Relaxed surfaces of NbGe2 (P6222)

Miller indices refer to the conventional cell with roughly a = 5.0 Å, c = 6.8 Å. A slab's termination, or an adsorbate's site, needn't be the most stable one. Unless it was free, the lattice is the bulk crystal's, which may come from another functional.

A (11-21) slab (30 Ge and 15 Nb atoms), relaxed in r2SCAN+rVV10:
45
Lattice="8.3889 0 0 3.9837 7.3826 0 0 0 24.9233" pbc="T T F"
Ge 7.986 5.654 7.369
Ge 2.407 0.707 7.487
Ge 7.467 1.321 7.687
Nb 9.442 3.136 7.661
Ge 4.852 5.968 7.693
Nb 6.277 3.711 7.919
Ge 3.697 2.922 7.997
Ge 10.534 5.427 8.114
Nb 5.041 0.507 8.305
Ge 1.072 1.43 9.683
Ge 7.99 3.985 9.831
Nb 6.546 6.412 9.798
Ge 4.712 4.441 10.044
Nb 11.616 6.893 10.032
Ge 6.199 2.055 10.14
Ge 3.63 1.406 10.449
Nb 2.155 3.79 10.52
Ge 9.093 6.243 10.539
Nb 8 2.28 12.107
Ge 6.522 4.733 12.068
Ge 5.034 7.21 12.067
Ge 6.196 0.338 12.462
Nb 4.715 2.82 12.462
Ge 3.237 5.297 12.462
Nb 7.614 7.055 12.816
Ge 2.174 2.138 12.855
Ge 9.089 4.624 12.856
Ge 8.012 0.592 14.384
Nb 5.077 5.533 14.403
Ge 6.475 3.103 14.475
Ge 4.684 1.151 14.783
Ge 3.29 3.593 14.879
Nb 10.226 6.063 14.892
Ge 2.134 0.491 15.092
Nb 9.074 2.914 15.125
Ge 7.668 5.366 15.24
Nb 6.596 1.435 16.618
Ge 3.641 6.319 16.81
Ge 5.108 3.764 16.926
Nb 3.189 1.869 17.005
Ge 10.268 4.194 17.23
Ge 8.711 7.069 17.237
Nb 6.176 6.193 17.262
Ge 7.67 3.848 17.436
Ge 9.057 1.287 17.554

A (10-11) slab (18 Ge and 9 Nb atoms), relaxed in r2SCAN+rVV10:
27
Lattice="4.9635 0 0 2.4818 8.0134 0 0 0 25.6878" pbc="T T F"
Ge 3.829 6.946 7.52
Ge 5.007 4.484 8.02
Ge 3.485 1.483 8.509
Nb 6.312 6.905 8.668
Nb 2.499 3.824 9.257
Nb 1.2 0.715 9.877
Ge 3.785 6.041 9.876
Ge 4.952 3.001 10.275
Ge 3.683 0.002 11.036
Ge 6.164 5.332 11.012
Ge 2.471 2.257 11.636
Nb 3.746 4.533 12.216
Ge 3.74 7.237 12.253
Nb 4.96 1.499 12.844
Ge 1.258 3.775 13.435
Nb 6.228 6.479 13.472
Ge 2.471 0.741 14.052
Ge 3.683 2.997 14.652
Ge 3.682 5.679 14.676
Ge 7.434 8.011 15.413
Nb 1.2 2.283 15.811
Ge 6.267 4.97 15.812
Nb 4.981 7.188 16.431
Nb 3.83 4.107 17.02
Ge 3.485 1.515 17.178
Ge 2.525 6.527 17.668
Ge 1.348 4.065 18.167

A (10-12) slab (24 Ge and 12 Nb atoms), relaxed in r2SCAN+rVV10:
36
Lattice="4.9635 0 0 0 10.9383 0 0 0 25.4287" pbc="T T F"
Ge 3.72 0.575 7.505
Ge 4.906 3.849 7.894
Ge 3.763 6.761 8.248
Nb 1.243 10.729 8.41
Nb 2.502 2.739 8.865
Ge 3.721 9.403 9.031
Nb 1.268 5.862 9.247
Ge 0.003 1.739 9.52
Ge 1.21 8.398 9.771
Ge 3.724 4.773 10.002
Ge 2.534 0.458 10.54
Ge 1.2 3.641 10.965
Nb 3.757 7.265 10.998
Nb 0.017 10.312 11.359
Nb 3.706 2.492 11.804
Ge 1.215 6.185 11.845
Ge 2.43 9.19 12.19
Ge 1.269 1.334 12.711
Ge 3.751 5.044 12.718
Ge 4.912 8.126 13.239
Ge 3.697 0.194 13.584
Nb 1.224 3.886 13.625
Nb 2.498 7.004 14.07
Nb 1.275 10.051 14.431
Ge 3.682 2.737 14.464
Ge 0.052 5.92 14.888
Ge 1.242 1.605 15.427
Ge 3.692 8.918 15.658
Ge 2.485 4.639 15.909
Nb 3.75 0.516 16.182
Ge 1.239 7.914 16.398
Nb 0.021 3.639 16.564
Nb 3.725 6.587 17.019
Ge 1.281 10.555 17.18
Ge 2.424 2.529 17.534
Ge 1.238 5.803 17.923

A (10-14) slab (42 Ge and 21 Nb atoms), relaxed in r2SCAN+rVV10:
63
Lattice="4.9635 0 0 0 18.4763 0 0 0 25.8044" pbc="T T F"
Ge 1.259 17.056 7.178
Ge 4.871 10.812 7.71
Ge 1.171 3.833 7.879
Nb 3.74 16.457 8.031
Nb 2.501 9.708 8.443
Ge 1.219 14.898 8.353
Nb 3.651 2.843 8.548
Ge 0.04 8.236 8.734
Ge 1.218 1.421 8.853
Ge 3.807 13.764 8.901
Ge 2.534 7.092 9.1
Ge 3.723 0.231 9.221
Nb 1.332 12.346 9.564
Nb 4.903 5.658 9.76
Nb 1.261 17.253 10.001
Ge 2.42 4.461 10.099
Ge 3.819 11.16 10.071
Ge 3.716 15.917 10.535
Ge 1.173 9.764 10.646
Ge 0.037 2.906 10.748
Ge 1.293 14.628 11.022
Nb 3.696 8.532 11.17
Nb 2.503 1.628 11.27
Ge 1.256 7.131 11.569
Nb 3.743 13.301 11.643
Ge 4.929 0.299 11.735
Ge 3.683 5.841 12.051
Ge 1.221 11.972 12.187
Ge 2.483 17.425 12.351
Nb 1.217 4.49 12.537
Ge 3.738 10.655 12.737
Nb 0.017 16.126 12.902
Ge 3.738 3.121 13.067
Nb 1.217 9.286 13.267
Ge 2.483 14.827 13.453
Ge 1.221 1.804 13.618
Ge 3.683 7.935 13.753
Ge 4.929 13.477 14.069
Nb 3.743 0.476 14.161
Ge 1.256 6.645 14.236
Nb 2.503 12.148 14.534
Nb 3.696 5.245 14.635
Ge 1.293 17.624 14.782
Ge 0.037 10.87 15.056
Ge 1.173 4.012 15.159
Ge 3.716 16.336 15.269
Ge 3.819 2.616 15.733
Ge 2.42 9.315 15.706
Nb 1.261 15 15.804
Nb 4.903 8.118 16.044
Nb 1.332 1.43 16.241
Ge 3.723 13.545 16.583
Ge 2.534 6.684 16.705
Ge 3.807 0.013 16.903
Ge 1.218 12.355 16.952
Ge 0.04 5.541 17.071
Nb 3.651 10.933 17.256
Nb 2.501 4.068 17.361
Ge 1.219 17.355 17.452
Nb 3.74 15.796 17.773
Ge 1.171 9.944 17.926
Ge 4.871 2.964 18.094
Ge 1.259 15.196 18.626

A (21-32) slab (42 Ge and 21 Nb atoms), relaxed in r2SCAN+rVV10 with the first 23 atoms held:
63
Lattice="8.3889 0 0 -2.5153 11.7455 0 0 0 25.0111" pbc="T T F"
Ge 6.972 4.39 10.837
Nb 5.139 6.344 10.812
Nb 4.056 9.508 11.056
Nb 0.036 6.799 11.3
Ge -1.766 8.781 11.305
Ge 8.04 0.153 11.564
Ge 1.49 9.208 11.763
Ge -0.328 11.144 11.783
Ge 1.119 2.608 12.012
Nb 3.671 1.835 12.276
Ge 2.988 11.626 12.301
Nb 2.588 4.998 12.52
Nb 6.957 2.289 12.765
Ge 5.154 4.271 12.769
Ge 4.056 7.389 13.028
Ge 0.021 4.698 13.228
Ge 6.593 6.634 13.248
Ge 5.525 9.844 13.477
Nb -0.313 9.071 13.741
Ge 1.52 7.116 13.766
Nb 1.119 0.489 13.985
Nb 2.973 9.525 14.229
Ge 1.171 11.507 14.234
Ge 1.455 1.042 7.571
Ge -0.424 4.2 7.645
Ge 4.134 1.72 7.923
Nb 2.125 3.626 8.039
Ge 3.626 5.835 8.206
Nb 1.078 6.652 8.366
Nb 5.478 4.033 8.527
Ge 2.632 9.013 8.635
Ge 5.255 8.685 8.737
Ge 6.923 6.494 8.799
Ge 4.08 11.552 9.072
Ge 0.05 8.977 9.215
Nb -1.791 10.947 9.387
Nb -0.297 2.267 9.668
Nb 1.584 11.306 9.842
Ge 2.29 1.542 9.888
Ge 5.515 1.94 10.249
Ge 1.075 4.629 10.169
Ge 3.627 3.924 10.336
Ge 2.622 7.134 10.493
Ge 2.583 2.815 14.525
Ge 6.971 0.16 14.648
Ge 5.133 2.088 14.684
Ge 4.003 5.328 14.895
Nb 6.548 4.468 15.138
Ge 0.043 2.663 15.308
Nb 5.466 7.726 15.428
Nb 1.477 5.002 15.572
Ge -0.502 6.767 15.821
Ge -1.355 10.138 15.961
Ge 2.728 7.421 16.104
Ge 1.263 9.6 16.36
Nb 5.234 0.073 16.533
Ge 2.706 0.87 16.67
Ge 4.489 9.858 16.727
Nb 4.157 3.304 16.774
Nb 0.096 0.587 16.908
Ge 6.532 2.338 17.242
Ge 4.963 5.816 17.209
Ge 1.483 2.983 17.497

A (21-32) slab (42 Ge and 21 Nb atoms), relaxed in r2SCAN+rVV10 with the first 24 atoms held:
63
Lattice="8.3889 0 0 -2.5153 11.7455 0 0 0 25.2304" pbc="T T F"
Ge 4.056 5.334 10.767
Nb 6.608 4.561 11.031
Ge 0.051 2.607 11.056
Nb 5.525 7.725 11.275
Nb 1.505 5.016 11.519
Ge -0.298 6.998 11.524
Ge -1.396 10.116 11.783
Ge 2.958 7.425 11.983
Ge 1.141 9.361 12.003
Ge 2.588 0.825 12.232
Nb 5.139 0.052 12.496
Ge 4.456 9.843 12.52
Nb 4.056 3.215 12.74
Nb 0.036 0.506 12.984
Ge 6.623 2.488 12.989
Ge 5.525 5.606 13.248
Ge 1.49 2.915 13.447
Ge -0.328 4.851 13.467
Ge -1.396 8.061 13.696
Ge 2.988 5.333 13.985
Nb 1.156 7.288 13.96
Nb 0.073 10.451 14.204
Nb 4.441 7.742 14.448
Ge 2.639 9.724 14.453
Ge -0.022 0.266 7.388
Ge -0.112 11.103 7.658
Ge 1.095 2.588 7.847
Nb 3.612 1.806 8.241
Ge 3.05 11.661 8.16
Ge 5.091 4.041 8.442
Nb 2.566 4.907 8.604
Nb 6.971 2.222 8.715
Ge 4.106 7.213 8.902
Ge 0.001 4.72 9.025
Ge 6.721 6.879 8.977
Ge 5.554 9.776 9.239
Ge 1.527 7.23 9.41
Nb -0.349 9.128 9.611
Nb 1.129 0.515 9.917
Ge 1.163 11.442 9.999
Nb 3.045 9.532 10.075
Ge 2.558 2.833 10.378
Ge 6.95 0.143 10.48
Ge 5.096 2.112 10.551
Ge 4.064 1.058 14.709
Ge 6.604 0.316 14.88
Ge 5.921 10.132 14.864
Nb -0.355 2.709 15.367
Ge 5.564 3.61 15.389
Ge 1.519 0.888 15.531
Nb 6.929 6.003 15.567
Nb 2.967 3.211 15.761
Ge 0.966 5.006 15.979
Ge 0.078 8.349 16.191
Ge 4.251 5.66 16.336
Ge 2.719 7.808 16.553
Nb 4.182 10.059 16.744
Ge 1.629 10.842 16.816
Nb 5.547 1.412 16.963
Ge 5.909 8.02 16.952
Nb -0.979 10.557 17.145
Ge 7.978 0.618 17.437
Ge 2.931 1.19 17.708

A (22-41) slab (54 Ge and 27 Nb atoms), relaxed in r2SCAN+rVV10 with the first 27 atoms held:
81
Lattice="8.597 0 0 4.2985 13.7516 0 0 0 25.3825" pbc="T T F"
Ge 5 8.641 11.101
Ge 7.895 8.65 11.052
Nb 10.746 8.645 11.076
Ge 3.597 10.858 11.508
Nb 6.448 10.862 11.483
Ge 9.299 10.867 11.458
Ge 2.895 6.204 11.89
Ge 5.702 6.204 11.89
Nb 8.597 6.204 11.89
Ge 0.702 1.541 12.322
Nb 6.448 1.545 12.297
Ge 3.597 1.55 12.272
Nb 2.149 3.763 12.704
Ge 5 3.767 12.679
Ge 7.895 3.758 12.728
Ge 5.702 12.856 13.11
Nb 8.597 12.856 13.11
Ge 11.492 12.856 13.11
Ge 3.597 8.202 13.493
Nb 6.448 8.197 13.517
Ge 9.299 8.193 13.542
Ge 5 10.419 13.899
Ge 7.895 10.41 13.949
Nb 10.746 10.415 13.924
Nb 4.299 5.756 14.331
Ge 7.193 5.756 14.331
Ge 10.001 5.756 14.331
Ge 3.612 2.45 7.372
Ge 9.217 2.345 7.492
Nb 6.444 2.472 7.669
Ge 5.015 4.667 7.812
Ge 7.989 4.646 7.852
Nb 2.156 4.481 8.028
Ge 1.664 0.011 8.137
Ge 11.299 13.625 8.153
Nb 4.347 0.097 8.327
Ge 3.563 9.065 8.605
Ge 9.22 9.054 8.662
Nb 6.458 9.142 8.861
Ge 7.978 11.31 8.855
Ge 5.03 11.278 8.978
Nb 10.751 11.251 9.176
Ge 7.05 6.608 9.29
Ge 10.134 6.71 9.316
Nb 4.289 6.637 9.482
Ge 7.942 1.942 9.811
Nb 2.166 2.043 9.885
Ge 4.986 2.01 9.93
Ge 9.26 4.234 10.236
Ge 3.624 4.209 10.309
Nb 6.468 4.171 10.273
Nb 4.327 13.246 10.598
Ge 7.204 13.268 10.591
Ge 10.013 13.323 10.67
Nb 2.152 1.122 14.7
Ge 7.905 1.078 14.731
Ge 4.963 1.083 14.778
Nb 6.444 3.284 15.089
Ge 9.269 3.292 15.065
Ge 3.612 3.346 15.194
Ge 9.992 12.365 15.56
Ge 7.2 12.464 15.582
Nb 4.3 12.391 15.657
Nb 10.746 7.779 15.838
Ge 5.017 7.731 15.993
Ge 7.947 7.726 16.11
Nb 6.447 9.941 16.182
Ge 9.242 9.912 16.438
Ge 3.554 9.952 16.435
Nb 8.616 5.217 16.654
Ge 5.948 5.312 16.846
Ge 2.68 5.409 16.848
Nb 6.437 0.763 17.017
Ge 0.731 0.67 17.227
Ge 3.667 0.696 17.289
Nb 2.121 2.856 17.342
Ge 4.906 2.993 17.504
Ge 7.852 2.88 17.619
Nb 8.595 11.984 17.85
Ge 5.974 11.869 17.921
Ge 11.227 12.102 17.967

A (10-15) slab (48 Ge and 24 Nb atoms), relaxed in r2SCAN+rVV10:
72
Lattice="4.9635 0 0 2.4818 22.5315 0 0 0 25.1104" pbc="T T F"
Ge 6.09 22.143 7.356
Ge 2.387 6.573 7.597
Ge 3.84 12.983 7.617
Nb 3.598 21.166 7.966
Ge 6.132 19.661 8.168
Nb 4.955 5.472 8.272
Nb 1.358 12.301 8.39
Ge 2.49 3.979 8.473
Ge 3.547 18.52 8.456
Ge 3.769 10.706 8.582
Ge 4.974 2.81 8.76
Ge 1.369 9.579 9.056
Nb 6.283 17.117 9.206
Nb 2.377 1.327 9.338
Ge 3.846 15.734 9.41
Ge 4.855 0.121 9.623
Nb 3.784 8.05 9.566
Ge 6.269 14.437 9.767
Ge 1.313 6.831 9.971
Ge 4.948 21.074 10.17
Nb 3.8 12.909 10.441
Ge 3.625 5.384 10.47
Nb 2.455 19.775 10.638
Nb 1.18 4.117 10.914
Ge 6.237 11.589 10.856
Ge 4.923 18.427 10.963
Ge 3.706 2.69 11.231
Ge 3.805 10.209 11.22
Ge 2.551 16.986 11.46
Ge 1.168 1.377 11.649
Nb 1.264 8.846 11.705
Nb 5.042 15.681 11.924
Nb 3.669 -0.001 12.057
Ge 3.68 7.486 12.146
Ge 2.524 14.32 12.269
Ge 3.72 21.135 12.51
Ge 1.238 6.133 12.601
Ge 5.006 12.948 12.841
Ge 6.162 19.781 12.964
Nb 3.669 4.737 13.053
Nb 2.56 11.587 13.187
Nb 3.746 18.422 13.405
Ge 1.168 3.36 13.461
Ge 5.033 10.282 13.651
Ge 3.706 2.046 13.879
Ge 6.286 17.059 13.89
Ge 2.441 8.841 14.147
Nb 1.18 0.619 14.197
Ge 3.755 15.679 14.254
Nb 4.937 7.493 14.472
Ge 6.107 21.884 14.641
Nb 6.281 14.359 14.67
Ge 2.466 6.194 14.941
Ge 3.794 20.437 15.14
Ge 3.788 12.831 15.344
Ge 4.855 4.615 15.487
Nb 6.266 19.218 15.544
Ge 1.365 11.534 15.701
Nb 2.377 3.409 15.772
Nb 3.801 10.151 15.904
Ge 3.851 17.689 16.054
Ge 4.974 1.927 16.351
Ge 6.25 16.561 16.528
Ge 2.49 0.757 16.638
Ge 1.065 8.748 16.654
Nb 3.84 14.967 16.72
Nb 2.473 21.796 16.839
Ge 3.65 7.607 16.942
Nb 1.116 6.102 17.145
Ge 6.322 14.285 17.493
Ge 4.869 20.695 17.514
Ge 3.608 5.125 17.754
